Relaxed structures: Fe6GeSi

One point defect at a time was put into Fe6GeSi: Ge vacancy; Fe-on-Ge antisite; C interstitial. The perfect cell has 32 atoms. Its lattice was held, and the atoms relaxed.

A neutral Ge vacancy in Fe6GeSi (P4/mmm), 32-atom cell, spin-polarized, relaxed in PBEsol:
{"group": "I4/mmm", "cell": {"a": 7.114, "c": 14.186}, "sites": [["Fe", "8f", 0.25, 0.25, 0.25], ["Fe", "8h", 0.2442, 0.2442, 0.5], ["Fe", "16n", 0, 0.2456, 0.375], ["Fe", "16n", 0, 0.2496, 0.1277], ["Ge", "2a", 0, 0, 0], ["Ge", "4c", 0, 0.5, 0], ["Si", "4d", 0, 0.5, 0.25], ["Si", "4e", 0, 0, 0.2515]]}

A neutral Fe-on-Ge antisite in Fe6GeSi (P4/mmm), 32-atom cell, spin-polarized, relaxed in PBEsol:
{"group": "I4/mmm", "cell": {"a": 7.114, "c": 14.186}, "sites": [["Fe", "2b", 0, 0, 0.5], ["Fe", "8f", 0.25, 0.25, 0.25], ["Fe", "8h", 0.2497, 0.2497, 0.5], ["Fe", "16n", 0, 0.2489, 0.1279], ["Fe", "16n", 0, 0.251, 0.3726], ["Ge", "2a", 0, 0, 0], ["Ge", "4c", 0, 0.5, 0], ["Si", "4d", 0, 0.5, 0.25], ["Si", "4e", 0, 0, 0.2518]]}

A neutral C interstitial in Fe6GeSi (P4/mmm), 32-atom cell, spin-polarized, relaxed in PBEsol:
{"group": "I4mm", "cell": {"a": 7.114, "c": 14.186}, "sites": [["C", "2a", 0, 0, 0.8791], ["Fe", "2a", 0, 0, 0.0106], ["Fe", "2a", 0, 0, 0.2549], ["Fe", "2a", 0, 0, 0.5026], ["Fe", "2a", 0, 0, 0.7483], ["Fe", "4b", 0, 0.5, 0.0044], ["Fe", "4b", 0, 0.5, 0.2527], ["Fe", "8d", 0, 0.2496, 0.6299], ["Fe", "8d", 0, 0.2499, 0.3765], ["Fe", "8d", 0, 0.2504, 0.1324], ["Fe", "8d", 0, 0.2603, 0.8759], ["Ge", "8c", 0.2495, 0.2495, 0.0038], ["Si", "8c", 0.2489, 0.2489, 0.7541]]}
